Relaxed structures from a DFT study of Y on Si's site in SiC (P63mc)

They can include metastable forms and reference structures, such as a clean host or a free molecule. Learned potentials proposed many of the starting structures, and made any amorphous part.

A periodic cell (C48Si47Y, charge -1), relaxed in r2SCAN:
96
Lattice="0 0 10.0772 9.2335 5.3309 0 0 10.6619 0" pbc="T T T"
Si 3.077 5.332 0.005
Si 6.156 10.663 0.005
C 1.536 2.667 1.887
C 4.619 2.667 1.883
C 3.077 5.332 1.89
C 6.157 5.329 1.887
C 1.54 8.001 1.886
C 4.616 7.997 1.884
C 7.696 7.996 1.886
C 3.077 10.663 1.887
C 6.156 10.663 1.89
C 9.232 10.662 1.883
C 7.695 13.329 1.886
C 0.001 0.001 2.171
Si 3.075 1.778 2.514
Si 1.537 4.445 2.514
Si 4.614 4.442 2.514
Si 0 7.111 2.515
Si 3.077 7.108 2.515
Si 6.156 7.106 2.515
Si 4.617 9.772 2.514
Si 7.693 9.774 2.514
Si 6.154 12.439 2.514
Si 7.695 4.443 2.572
Si 9.232 7.108 2.572
Si 1.538 9.775 2.571
C 3.074 1.777 4.412
C 4.608 4.437 4.405
C 1.536 4.454 4.405
C 0.001 7.113 4.412
C 3.086 7.105 4.405
C 6.158 7.105 4.412
C 4.624 9.768 4.405
C 7.694 9.784 4.405
C 6.146 12.435 4.404
C 7.67 4.429 4.464
C 9.232 7.137 4.464
C 1.564 9.761 4.464
Si 1.541 2.684 5.041
Si 4.613 2.663 5.037
Si 3.078 5.331 5.031
Si 6.139 5.323 5.042
Si 1.554 7.987 5.042
Si 4.622 7.994 5.037
Si 7.691 8.015 5.042
Si 3.096 10.657 5.042
Si 6.155 10.663 5.032
Si 9.232 10.669 5.036
Si 7.681 13.317 5.041
Si 0 0.001 5.064
C 1.547 2.693 6.908
C 4.616 2.667 6.926
C 3.077 5.332 6.914
C 6.128 5.326 6.908
C 1.558 7.975 6.908
C 4.617 7.997 6.925
C 7.684 8.024 6.908
C 3.105 10.658 6.909
C 6.155 10.663 6.915
C 9.232 10.662 6.925
C 7.677 13.307 6.908
C -0.001 0 6.995
Si 1.602 0.926 7.543
Si 7.631 6.257 7.541
Si 0.002 8.812 7.541
Si 0 3.552 7.551
Si 3.086 3.564 7.562
Si 6.16 3.556 7.551
Si 1.543 6.208 7.561
Si 4.606 6.222 7.562
Si 3.076 8.888 7.551
Si 6.149 8.896 7.563
Si 7.691 11.54 7.562
Si 4.629 11.554 7.562
C 1.826 1.055 9.339
C 7.405 6.39 9.337
C 0.004 8.552 9.338
C 0 3.538 9.448
C 6.174 3.566 9.448
C 3.065 8.894 9.447
C 3.121 3.597 9.454
C 1.557 6.162 9.454
C 4.558 6.235 9.454
C 6.114 8.931 9.455
C 7.679 11.494 9.455
C 4.675 11.568 9.455
Y 9.231 5.331 10.004
Si 1.592 2.699 10.06
Si 4.631 2.675 10.07
Si -0.001 5.314 10.07
Si 6.098 5.362 10.059
Si 1.544 7.933 10.06
Si 4.602 8.005 10.07
Si 7.641 8.033 10.059
Si 3.132 10.692 10.06
Si 7.693 13.265 10.059

A periodic cell (C48Si47Y, charge +1, atomic moments summing to 1.4 μB), relaxed in r2SCAN:
96
Lattice="0 0 10.0772 9.2335 5.3309 0 0 10.6619 0" pbc="T T T"
Si 1.578 2.746 0.026
Si 4.629 2.675 0.007
Si 3.08 5.333 0.017
Si 6.079 5.336 0.019
Si 1.579 7.926 0.02
Si 4.607 8.001 0.004
Si 7.653 8.065 0.019
Si 3.167 10.655 0.027
Si 6.157 10.663 0.017
Si 9.231 10.652 0.004
Si 7.659 13.258 0.02
C 1.537 2.666 1.9
C 4.618 2.668 1.887
C 3.076 5.33 1.893
C 6.153 5.331 1.898
C 1.541 7.995 1.898
C 4.614 7.998 1.886
C 7.694 8.001 1.897
C 3.077 10.661 1.9
C 6.153 10.663 1.893
C 9.232 10.66 1.886
C 7.693 13.326 1.898
C 9.232 5.331 2.064
Si 3.08 1.78 2.525
Si 1.535 4.448 2.527
Si 4.612 4.44 2.526
Si 3.081 7.105 2.526
Si 6.151 7.11 2.523
Si 4.619 9.769 2.527
Si 7.692 9.779 2.526
Si 6.149 12.438 2.526
Si 9.232 12.435 2.524
Si 7.698 4.446 2.555
Si 9.228 7.099 2.555
Si 1.528 9.775 2.556
C 3.074 1.776 4.415
C 4.609 4.438 4.411
C 1.536 4.452 4.411
C 3.086 7.105 4.411
C 6.157 7.107 4.415
C 4.623 9.768 4.411
C 7.695 9.783 4.411
C 6.146 12.437 4.411
C 9.232 12.442 4.415
C 7.681 4.436 4.456
C 9.232 7.123 4.454
C 1.551 9.766 4.454
Si 1.54 2.682 5.029
Si 4.613 2.665 5.035
Si 3.077 5.332 5.031
Si 6.141 5.327 5.033
Si 1.55 7.987 5.031
Si 4.62 7.995 5.037
Si 7.692 8.012 5.032
Si 3.092 10.656 5.029
Si 6.155 10.663 5.03
Si 9.232 10.667 5.037
Si 7.682 13.318 5.032
Si 0 0.001 5.057
C 1.547 2.698 6.908
C 4.615 2.666 6.926
C -0.001 5.333 6.927
C 3.077 5.332 6.915
C 6.125 5.324 6.911
C 1.561 7.975 6.909
C 4.618 7.997 6.927
C 7.686 8.027 6.909
C 3.109 10.654 6.908
C 6.155 10.663 6.915
C 7.671 13.306 6.91
C 9.232 5.331 7.037
Si 1.617 0.935 7.487
Si 6.152 3.553 7.549
Si 7.612 6.267 7.513
Si 3.081 8.883 7.548
Si 9.232 8.89 7.548
Si 4.635 11.555 7.55
Si 9.232 14.121 7.508
Si 3.091 3.57 7.551
Si 1.545 6.205 7.553
Si 4.599 6.224 7.555
Si 6.146 8.899 7.554
Si 7.688 11.534 7.554
C 1.897 1.095 9.333
C 7.377 6.409 9.349
C 0.005 8.508 9.346
C 3.114 3.584 9.448
C 1.551 6.173 9.448
C 3.065 8.891 9.45
C 6.12 8.923 9.448
C 4.657 11.569 9.447
C 6.172 3.564 9.45
C 4.564 6.233 9.451
C 9.231 8.87 9.45
C 7.679 11.498 9.45
Y 0.012 10.666 9.869

A periodic cell (C48Si47Y, atomic moments summing to 0.7 μB), relaxed in r2SCAN:
96
Lattice="0 0 10.0772 9.2335 5.3309 0 0 10.6619 0" pbc="T T T"
Si 1.579 2.678 0.001
Si 0.006 5.31 0.002
Si 3.082 5.314 0.016
Si 6.076 5.35 0.013
Si 1.591 7.915 0.01
Si 4.606 8.008 0.002
Si 7.651 8.076 0.01
Si 3.113 10.687 0
Si 6.144 10.669 0.016
Si 7.671 13.241 0.013
Si 4.626 13.33 0.006
C 1.541 2.664 1.897
C 0.006 5.327 1.888
C 3.082 5.329 1.897
C 6.157 5.332 1.899
C 1.546 7.994 1.897
C 4.619 7.998 1.888
C 7.699 8 1.898
C 3.08 10.659 1.896
C 6.157 10.663 1.897
C 4.622 13.328 1.891
C 7.699 13.325 1.898
C 0 10.658 2.11
Si 1.542 4.438 2.524
Si 4.614 4.437 2.527
Si 0.005 7.101 2.525
Si 3.085 7.104 2.524
Si 6.156 7.113 2.525
Si 4.617 9.774 2.524
Si 7.697 9.778 2.524
Si 3.078 12.436 2.523
Si 6.152 12.436 2.527
Si 0.005 1.768 2.56
Si 1.537 9.779 2.561
Si 7.699 15.105 2.572
C 1.54 4.447 4.413
C 4.611 4.436 4.413
C 0.003 7.108 4.418
C 3.09 7.101 4.411
C 6.16 7.107 4.419
C 4.623 9.767 4.413
C 7.697 9.783 4.411
C 3.078 12.436 4.42
C 6.149 12.433 4.413
C -0.001 1.794 4.461
C 1.555 9.76 4.461
C 7.676 15.091 4.464
Si 1.542 2.675 5.046
Si 0.004 5.331 5.042
Si 3.079 5.328 5.037
Si 6.141 5.325 5.04
Si 1.557 7.984 5.038
Si 4.622 7.995 5.042
Si 7.696 8.014 5.039
Si 3.091 10.655 5.046
Si 6.156 10.659 5.036
Si 4.615 13.324 5.042
Si 7.684 13.313 5.039
Si 0 10.658 5.066
C 1.548 2.682 6.919
C 0.001 5.329 6.931
C 3.079 5.323 6.92
C 6.126 5.324 6.913
C 1.566 7.967 6.91
C 4.619 7.993 6.932
C 7.686 8.029 6.91
C 3.099 10.656 6.919
C 6.151 10.662 6.92
C 4.62 13.326 6.932
C 7.675 13.299 6.913
C 9.225 15.985 7.023
Si 7.62 6.268 7.516
Si 0.007 8.791 7.512
Si 0.006 3.551 7.556
Si 3.087 3.556 7.568
Si 1.549 6.199 7.562
Si 4.6 6.22 7.562
Si 3.081 8.886 7.556
Si 6.146 8.899 7.563
Si 7.689 11.53 7.561
Si 1.601 11.583 7.562
Si 4.626 11.553 7.567
Si 6.159 14.215 7.553
C 7.356 6.444 9.337
C 0.027 8.467 9.334
C 1.758 11.674 9.379
C 0.004 3.539 9.454
C 3.114 3.578 9.461
C 1.563 6.158 9.456
C 4.561 6.234 9.456
C 3.07 8.892 9.455
C 6.117 8.934 9.456
C 7.682 11.489 9.455
C 4.658 11.566 9.46
C 6.186 14.231 9.456
Y 9.124 15.925 9.924

A periodic cell (C48Si47Y, charge -1), relaxed in r2SCAN:
96
Lattice="0 0 10.0772 9.2335 5.3309 0 0 10.6619 0" pbc="T T T"
Si 4.63 2.677 0.001
Si -0.001 5.322 0.005
Si 3.095 5.337 0.001
Si 6.164 5.336 0.004
Si 1.535 7.978 0.001
Si 4.601 8.009 0.001
Si 3.07 10.666 0.005
Si 6.137 10.669 0.001
Si 7.697 13.309 0.001
C 1.79 2.81 1.785
C 7.431 8.149 1.781
C 0.001 10.36 1.782
C 6.171 5.341 1.893
C 3.117 5.365 1.886
C 1.552 7.94 1.887
C 4.562 8.011 1.886
C 9.232 10.647 1.891
C 3.064 10.668 1.89
C 6.114 10.703 1.887
C 4.666 13.345 1.886
C 7.68 13.274 1.887
Si 3.122 1.808 2.501
Si 1.588 4.466 2.501
Si 4.63 4.451 2.513
Si 3.076 7.105 2.516
Si 6.102 7.14 2.502
Y 9.224 7.104 2.501
Si 1.537 9.712 2.501
Si 4.6 9.781 2.511
Si 7.64 9.803 2.501
Si 6.152 12.44 2.516
Si 9.23 12.421 2.512
Si 7.696 15.044 2.502
C 3.077 1.783 4.41
C 1.544 4.439 4.41
C 4.62 4.445 4.409
C 3.077 7.107 4.407
C 6.155 7.115 4.411
C 1.533 9.769 4.409
C 4.613 9.775 4.408
C 7.688 9.771 4.409
C 6.154 12.439 4.407
C 9.232 12.435 4.408
C 7.7 15.1 4.411
C -0.001 1.776 4.706
Si 4.62 2.668 5.031
Si 0 5.324 5.026
Si 3.081 5.333 5.03
Si 6.162 5.335 5.027
Si 1.54 7.992 5.029
Si 4.613 7.998 5.03
Si 3.072 10.665 5.026
Si 6.152 10.665 5.03
Si 7.694 13.323 5.031
Si 1.547 2.67 5.093
Si 7.687 8.002 5.092
Si 0.001 10.652 5.093
C 0 5.326 6.92
C 3.087 5.34 6.915
C 6.161 5.334 6.92
C 1.541 7.984 6.914
C 4.605 8 6.914
C 3.074 10.664 6.919
C 6.146 10.67 6.914
C 4.629 13.331 6.915
C 7.692 13.315 6.915
C 1.57 2.682 6.974
C 7.665 8.014 6.974
C 0.001 10.626 6.974
Si 1.54 0.889 7.57
Si 0.002 3.553 7.57
Si 3.109 3.572 7.556
Si 1.544 6.211 7.553
Si 4.623 6.227 7.553
Si 7.697 6.22 7.57
Si 0.001 8.85 7.556
Si 3.069 8.886 7.552
Si 6.127 8.902 7.555
Si 7.691 11.542 7.552
Si 4.612 11.558 7.553
Si 6.166 14.217 7.553
C 3.122 3.58 9.419
C 1.545 6.206 9.448
C 4.627 6.232 9.448
C 0.001 8.833 9.418
C 3.063 8.887 9.447
C 6.111 8.912 9.418
C 7.689 11.537 9.447
C 4.608 11.563 9.448
C 6.171 14.218 9.448
C 1.537 0.89 9.461
C 0.002 3.551 9.461
C 7.7 6.222 9.463
Si 7.644 8.028 10.048
Si 0.002 10.603 10.049
Si 1.588 2.693 10.052

A periodic cell (C48Si47Y, charge +1, atomic moments summing to 1.4 μB), relaxed in r2SCAN:
96
Lattice="0 0 10.0772 9.2335 5.3309 0 0 10.6619 0" pbc="T T T"
C 7.396 8.19 1.75
C 0.018 10.301 1.748
C 1.682 2.748 1.825
C 0.005 5.321 1.88
C 3.105 5.348 1.875
C 6.175 5.342 1.883
C 1.551 7.947 1.87
C 4.563 8.017 1.868
C 3.072 10.671 1.879
C 6.118 10.698 1.869
C 4.645 13.343 1.875
C 7.686 13.27 1.868
Si 3.101 1.805 2.497
Si 1.574 4.448 2.498
Si 4.623 4.446 2.511
Si 0.005 7.089 2.507
Si 3.077 7.094 2.511
Si 6.071 7.126 2.502
Si 1.584 9.705 2.505
Si 4.603 9.788 2.506
Si 7.657 9.846 2.503
Si 6.143 12.445 2.511
Si 7.667 15.021 2.502
Y 9.094 7.026 2.574
C 3.087 1.784 4.404
C 1.549 4.447 4.405
C 4.626 4.448 4.403
C 0.006 7.108 4.399
C 3.084 7.11 4.398
C 6.164 7.116 4.4
C 1.546 9.774 4.402
C 4.62 9.779 4.398
C 7.698 9.779 4.402
C 6.16 12.444 4.397
C 7.707 15.108 4.4
C 0.014 1.785 4.813
Si 4.63 2.673 5.03
Si 0.011 5.335 5.029
Si 3.09 5.338 5.03
Si 6.16 5.333 5.031
Si 1.547 7.988 5.027
Si 4.612 8.007 5.027
Si 3.088 10.67 5.03
Si 6.152 10.674 5.026
Si 7.701 13.317 5.027
Si 1.603 2.702 5.093
Si 7.652 8.037 5.104
Si 0.014 10.605 5.105
C 4.628 2.673 6.911
C 0.006 5.331 6.914
C 3.089 5.337 6.912
C 6.163 5.335 6.916
C 1.547 7.99 6.907
C 4.613 8 6.908
C 3.081 10.667 6.915
C 6.154 10.671 6.907
C 7.696 13.322 6.908
C 1.563 2.679 6.971
C 7.682 8.011 6.974
C 0.007 10.643 6.975
Si 1.549 6.215 7.545
Si 4.622 6.226 7.546
Si 0.005 8.848 7.543
Si 3.076 8.889 7.543
Si 6.127 8.907 7.542
Si 7.697 11.546 7.543
Si 4.619 11.561 7.545
Si 6.165 14.216 7.546
Si 0.011 3.568 7.568
Si 3.11 3.572 7.559
Si 7.691 6.217 7.565
Si 1.558 11.553 7.569
C 3.104 3.569 9.429
C 1.548 6.208 9.438
C 4.626 6.228 9.442
C 0.002 8.834 9.414
C 3.067 8.89 9.437
C 6.114 8.911 9.413
C 7.693 11.538 9.437
C 4.612 11.563 9.438
C 6.169 14.219 9.442
C 1.544 0.892 9.455
C 0.005 3.556 9.455
C 7.703 6.224 9.459
Si 7.659 8.032 10.004
Si 0.013 10.614 10.002
Si 1.57 2.684 10.068
Si 4.625 2.676 10.067
Si 0.004 5.331 10.068
Si 3.091 5.333 10.067
Si 6.159 5.333 10.065
Si 1.545 7.977 10.059
Si 4.598 8.004 10.057
Si 3.08 10.665 10.068
Si 6.142 10.677 10.059
Si 7.692 13.307 10.057

A periodic cell (C48Si47Y, atomic moments summing to 0.7 μB), relaxed in r2SCAN:
96
Lattice="0 0 10.0772 9.2335 5.3309 0 0 10.6619 0" pbc="T T T"
Si 4.626 2.678 0.002
Si 0.003 5.33 0.004
Si 3.093 5.332 0.002
Si 6.164 5.336 0.004
Si 1.544 7.977 0
Si 3.078 10.665 0.004
Si 6.14 10.678 -0.001
C 1.718 2.768 1.817
C 7.362 8.221 1.762
C 0.03 10.279 1.769
C 4.648 2.685 1.888
C 0.004 5.324 1.892
C 3.111 5.348 1.888
C 6.183 5.346 1.897
C 1.559 7.941 1.886
C 4.559 8.014 1.882
C 3.075 10.668 1.891
C 6.115 10.71 1.885
C 7.682 13.268 1.883
Y 9.1 7.041 2.406
Si 3.101 1.803 2.512
Si 1.575 4.449 2.513
Si 4.628 4.448 2.524
Si 0.005 7.093 2.519
Si 3.078 7.09 2.526
Si 6.076 7.132 2.523
Si 1.583 9.701 2.523
Si 4.606 9.786 2.519
Si 7.652 9.853 2.523
Si 6.141 12.45 2.525
Si 7.682 15.025 2.523
C 3.083 1.783 4.414
C 1.548 4.442 4.414
C 4.625 4.447 4.416
C 0.004 7.108 4.412
C 3.082 7.106 4.412
C 6.16 7.116 4.416
C 1.544 9.769 4.417
C 4.619 9.775 4.412
C 7.694 9.779 4.416
C 6.157 12.443 4.412
C 7.704 15.103 4.417
C 0.001 1.777 4.624
Si 4.621 2.669 5.038
Si 0.009 5.33 5.034
Si 3.083 5.332 5.038
Si 6.163 5.334 5.037
Si 1.545 7.992 5.036
Si 4.614 8.001 5.037
Si 3.081 10.669 5.034
Si 6.155 10.669 5.036
Si 7.698 13.322 5.037
Si 1.544 2.667 5.066
Si 7.699 8.004 5.08
Si 0.01 10.66 5.079
C 0.005 5.33 6.923
C 3.089 5.337 6.921
C 6.166 5.336 6.928
C 1.546 7.987 6.919
C 4.609 7.999 6.919
C 3.08 10.666 6.923
C 6.151 10.672 6.919
C 4.628 13.333 6.921
C 7.694 13.319 6.919
C 1.564 2.679 6.956
C 7.676 8.013 6.965
C 0.006 10.637 6.965
Si 0.004 8.857 7.546
Si 6.133 8.902 7.544
Si 1.547 0.894 7.562
Si 0.01 3.557 7.562
Si 3.101 3.567 7.556
Si 1.548 6.213 7.555
Si 4.624 6.225 7.556
Si 7.703 6.223 7.565
Si 3.074 8.889 7.553
Si 7.696 11.544 7.553
Si 4.616 11.56 7.555
Si 6.165 14.218 7.556
C 3.111 3.573 9.427
C 0.002 8.829 9.42
C 3.066 8.889 9.448
C 6.106 8.916 9.419
C 7.693 11.538 9.448
C 4.611 11.565 9.45
C 1.544 0.892 9.459
C 0.006 3.556 9.46
C 1.549 6.207 9.45
C 4.629 6.229 9.453
C 7.709 6.228 9.474
C 6.17 14.221 9.453
Si 7.649 8.043 10.012
Si 0.019 10.601 10.018
Si 1.582 2.689 10.064
Si 4.598 8.005 10.073
Si 7.694 13.308 10.074

A periodic cell (C92Si91Y, charge -1), relaxed in r2SCAN:
184
Lattice="1.5389 7.9964 10.0772 10.7724 7.9964 0 -9.2335 10.6619 0" pbc="T T T"
Si 0.001 5.327 0.007
Si 6.162 5.335 0.001
Si -3.091 5.359 0.008
Si 3.093 5.358 0.011
Si -4.626 8.005 0.003
Si -1.54 7.992 0.009
Si 1.527 7.995 0.01
Si 4.589 8.002 0.012
Si -3.051 10.65 0.01
Si 0.009 10.656 0.008
Si 3.078 10.656 0.01
Si 6.152 10.662 0.003
Si -4.607 13.334 0.004
Si -1.551 13.299 0.009
Si 1.541 13.315 0.002
Si 4.633 13.303 0.009
C 1.54 2.668 1.893
C -0.001 5.331 1.897
C 3.081 5.339 1.9
C -4.621 7.999 1.893
C -1.54 7.995 1.898
C 1.536 7.996 1.899
C 4.61 7.995 1.9
C 7.695 7.993 1.89
C -6.154 10.662 1.894
C -3.072 10.655 1.899
C 0.004 10.66 1.897
C 3.078 10.66 1.899
C 6.159 10.659 1.895
C 9.233 10.662 1.891
C -4.617 13.323 1.895
C -1.545 13.32 1.896
C 1.54 13.329 1.892
C 4.624 13.322 1.897
C 7.691 13.333 1.895
C -3.076 15.991 1.89
C -0.001 15.99 1.892
C 3.079 15.992 1.893
C 1.54 18.658 2.174
Si -1.543 4.44 2.523
Si 1.541 4.441 2.526
Si -3.084 7.109 2.524
Si 0.001 7.108 2.532
Si 3.073 7.111 2.538
Si 6.158 7.106 2.521
Si -4.618 9.775 2.528
Si -1.535 9.772 2.528
Si 1.54 9.77 2.532
Si 4.62 9.773 2.526
Si 7.699 9.768 2.525
Si -6.16 12.437 2.527
Si -3.079 12.433 2.528
Si 0.001 12.441 2.52
Si 3.078 12.442 2.52
Si 6.158 12.434 2.528
Si -4.614 15.101 2.519
Si -1.536 15.101 2.523
Si 1.539 15.11 2.524
Si 4.614 15.103 2.525
Si 10.773 9.777 2.573
Si -0.001 17.767 2.571
Si 3.081 17.768 2.573
C 1.541 4.445 4.419
C 0.001 7.109 4.428
C 3.073 7.111 4.433
C -4.611 9.773 4.425
C -1.536 9.772 4.418
C 1.54 9.771 4.428
C 4.617 9.774 4.417
C 7.695 9.768 4.424
C -6.158 12.437 4.427
C -3.077 12.434 4.422
C 0.002 12.447 4.41
C 3.077 12.447 4.411
C 6.154 12.434 4.423
C 9.223 12.438 4.414
C -4.61 15.099 4.41
C -1.54 15.1 4.419
C 1.539 15.11 4.424
C 4.617 15.101 4.42
C 7.686 15.102 4.413
C -3.077 17.764 4.412
C -0.024 17.754 4.461
C 3.104 17.756 4.464
C 1.539 20.464 4.464
Si -0.009 5.324 5.035
Si -1.549 7.991 5.034
Si 4.625 7.992 5.034
Si -3.073 10.658 5.048
Si 0.001 10.673 5.032
Si 3.079 10.673 5.034
Si 6.156 10.657 5.048
Si -4.616 13.324 5.044
Si -1.54 13.327 5.042
Si 1.539 13.334 5.043
Si 4.617 13.328 5.044
Si 7.689 13.327 5.044
Si -6.146 15.987 5.034
Si -3.076 15.99 5.042
Si 6.152 15.992 5.045
Si 1.539 18.658 5.036
Si 1.537 7.997 5.083
Si 9.228 10.666 5.058
Si -0.006 15.988 5.059
Si 3.083 15.988 5.059
Si -1.546 18.652 5.058
Si 4.625 18.655 5.061
Si 3.08 21.333 5.062
C -3.074 10.659 6.936
C -0.003 10.687 6.903
C 3.081 10.688 6.905
C 6.153 10.66 6.938
C -4.61 13.321 6.931
C -1.54 13.333 6.929
C 1.54 13.332 6.933
C 4.618 13.333 6.931
C 7.689 13.325 6.933
C 10.753 13.308 6.906
C -6.136 15.976 6.906
C -3.075 15.992 6.93
C 0.001 15.987 6.944
C 3.074 15.989 6.944
C 6.147 15.996 6.932
C 9.211 15.982 6.905
C -4.595 18.651 6.906
C -1.537 18.656 6.941
C 1.543 18.657 6.936
C 4.623 18.66 6.946
C -0.009 21.317 6.942
C 3.084 21.325 6.947
C 1.538 7.996 7.001
Si -0.065 8.923 7.545
Si 3.142 8.924 7.546
Si -7.695 16.805 7.546
Si 7.692 11.548 7.57
Si -1.54 11.561 7.567
Si 1.539 11.552 7.554
Si 4.62 11.561 7.568
Si -3.078 14.218 7.563
Si 0 14.214 7.567
Si 3.079 14.216 7.569
Si 6.155 14.222 7.564
Si 9.233 14.214 7.554
Si -4.617 16.883 7.553
Si -1.538 16.879 7.567
Si 1.537 16.883 7.568
Si 4.61 16.881 7.57
Si 7.686 16.878 7.567
Si -3.069 19.544 7.572
Si 0.003 19.539 7.569
Si 3.08 19.545 7.57
Si 6.162 19.544 7.571
Si 1.531 22.201 7.571
Si 4.628 22.204 7.572
C 3.37 9.056 9.343
C 10.481 17.051 9.341
C 3.077 24.541 9.343
C 1.539 11.546 9.451
C -1.571 11.61 9.461
C 4.651 11.61 9.462
C -3.086 14.231 9.458
C 0.002 14.216 9.461
C 3.078 14.218 9.463
C 6.163 14.233 9.459
C 9.241 14.218 9.45
C -4.625 16.89 9.451
C -1.539 16.872 9.462
C 1.532 16.878 9.463
C 4.594 16.879 9.463
C 7.631 16.882 9.462
C -3.01 19.547 9.465
C 0.012 19.526 9.463
C 3.083 19.536 9.463
C 6.158 19.533 9.462
C -1.533 22.214 9.461
C 1.509 22.152 9.463
C 4.652 22.155 9.463
Y 1.54 7.999 10.005
Si -0.049 10.701 10.066
Si 3.128 10.702 10.068
Si 9.178 16.016 10.065
Si -4.559 18.685 10.069
Si 1.531 23.924 10.067
Si 4.624 23.928 10.068

A periodic cell (C92Si91Y, charge +1, atomic moments summing to 1.4 μB), relaxed in r2SCAN:
184
Lattice="1.5389 7.9964 10.0772 10.7724 7.9964 0 -9.2335 10.6619 0" pbc="T T T"
Si -1.585 2.739 0.02
Si 1.578 2.752 0.026
Si -0.002 5.342 0.011
Si 6.148 5.33 0.008
Si -3.086 5.364 0.011
Si 3.084 5.365 0.015
Si -4.614 7.998 0.01
Si -1.538 7.996 0.009
Si 1.528 8 0.009
Si 4.584 7.999 0.014
Si 7.612 7.996 0.02
Si -3.046 10.647 0.014
Si -6.062 10.656 0.028
Si 0.007 10.655 0.011
Si 3.077 10.658 0.007
Si 6.148 10.667 0.007
Si -4.604 13.334 0.009
Si -1.557 13.301 0.012
Si 1.54 13.307 0.005
Si 4.64 13.305 0.013
Si -0.045 15.92 0.025
Si 3.12 15.916 0.024
C 1.541 2.667 1.899
C 0 5.332 1.9
C 3.077 5.336 1.901
C -4.617 7.997 1.895
C -1.538 7.996 1.899
C 1.536 7.996 1.899
C 4.61 7.996 1.901
C 7.69 7.995 1.897
C -6.151 10.661 1.901
C -3.074 10.658 1.897
C 0.002 10.659 1.9
C 3.079 10.661 1.897
C 6.158 10.664 1.893
C 9.231 10.665 1.898
C -4.616 13.328 1.893
C -1.543 13.322 1.895
C 1.539 13.324 1.89
C 4.623 13.325 1.896
C 7.694 13.334 1.895
C -3.079 15.992 1.892
C -0.003 15.986 1.9
C 3.08 15.986 1.901
C 1.539 18.656 2.064
Si -1.543 4.446 2.529
Si 1.538 4.444 2.532
Si -3.079 7.109 2.528
Si 0.002 7.11 2.531
Si 3.072 7.112 2.534
Si 6.152 7.104 2.526
Si -4.611 9.77 2.535
Si -1.537 9.773 2.529
Si 1.541 9.771 2.528
Si 4.62 9.776 2.523
Si 7.691 9.773 2.529
Si -6.152 12.439 2.531
Si -3.078 12.435 2.528
Si 0 12.439 2.522
Si 3.08 12.441 2.521
Si 6.159 12.439 2.528
Si -4.615 15.104 2.524
Si -1.544 15.1 2.531
Si 1.538 15.098 2.529
Si 4.621 15.101 2.533
Si 10.77 9.767 2.556
Si 0.003 17.769 2.553
Si 3.074 17.768 2.557
C 1.54 4.442 4.421
C 0.003 7.109 4.435
C 3.074 7.11 4.435
C -4.613 9.773 4.424
C -1.537 9.773 4.42
C 1.54 9.771 4.432
C 4.619 9.775 4.415
C 7.694 9.769 4.422
C -6.157 12.437 4.424
C -3.078 12.436 4.42
C -0.001 12.445 4.413
C 3.077 12.447 4.411
C 6.156 12.437 4.421
C 9.226 12.437 4.417
C -4.613 15.099 4.414
C -1.541 15.102 4.42
C 1.538 15.107 4.422
C 4.617 15.103 4.422
C 7.689 15.103 4.417
C -3.077 17.765 4.414
C -0.016 17.758 4.444
C 3.097 17.758 4.447
C 1.538 20.454 4.447
Si -0.009 5.322 5.028
Si -1.55 7.994 5.028
Si 4.627 7.995 5.023
Si -3.077 10.661 5.044
Si -0.001 10.674 5.027
Si 3.082 10.676 5.022
Si 6.158 10.662 5.042
Si -4.615 13.323 5.042
Si -1.541 13.329 5.041
Si 1.538 13.332 5.04
Si 4.617 13.33 5.04
Si 7.691 13.328 5.042
Si -6.147 15.985 5.027
Si -3.077 15.99 5.039
Si 6.151 15.993 5.043
Si -1.54 18.652 5.049
Si 1.54 18.655 5.035
Si 1.539 7.997 5.066
Si 9.23 10.662 5.051
Si -0.004 15.989 5.052
Si 3.08 15.989 5.054
Si 4.621 18.654 5.055
Si 3.077 21.324 5.054
C -3.076 10.662 6.934
C -0.005 10.692 6.909
C 3.085 10.695 6.905
C 6.157 10.662 6.934
C -4.608 13.32 6.929
C -1.54 13.336 6.929
C 1.539 13.333 6.932
C 4.617 13.338 6.928
C 7.69 13.327 6.933
C 10.749 13.305 6.908
C -6.13 15.97 6.908
C -3.074 15.993 6.929
C 0 15.989 6.938
C 3.075 15.99 6.94
C 6.146 15.993 6.929
C 9.205 15.982 6.909
C -4.585 18.649 6.904
C -1.533 18.653 6.934
C 1.541 18.654 6.932
C 4.621 18.657 6.94
C -0.009 21.317 6.936
C 3.081 21.32 6.942
C 1.542 7.997 7.033
Si -0.084 8.933 7.514
Si 3.163 8.934 7.496
Si -7.694 16.782 7.512
Si -1.551 11.569 7.56
Si 1.539 11.562 7.551
Si 4.63 11.571 7.556
Si 7.696 11.55 7.566
Si -3.078 14.218 7.562
Si -0.001 14.219 7.566
Si 3.077 14.219 7.566
Si 6.153 14.222 7.563
Si 9.227 14.21 7.553
Si -4.608 16.877 7.551
Si -1.535 16.878 7.565
Si 1.537 16.879 7.565
Si 4.61 16.88 7.567
Si 7.672 16.883 7.56
Si -3.055 19.548 7.56
Si 0.005 19.539 7.563
Si 3.079 19.538 7.566
Si 6.155 19.543 7.567
Si 1.531 22.19 7.562
Si 4.628 22.19 7.563
C 3.428 9.088 9.339
C 10.447 17.069 9.349
C 3.078 24.495 9.348
C 1.537 11.547 9.454
C -1.572 11.605 9.455
C 4.651 11.6 9.454
C -3.083 14.228 9.457
C 0.002 14.218 9.461
C 3.075 14.219 9.463
C 6.159 14.229 9.458
C 9.236 14.216 9.453
C -4.624 16.887 9.453
C -1.54 16.875 9.46
C 1.534 16.881 9.462
C 4.598 16.881 9.462
C 7.637 16.886 9.456
C 0.011 19.533 9.459
C 3.08 19.535 9.46
C 6.157 19.538 9.46
C -3.016 19.551 9.455
C -1.535 22.215 9.459
C 1.516 22.158 9.456
C 4.644 22.156 9.457
Y 1.554 8.003 9.872
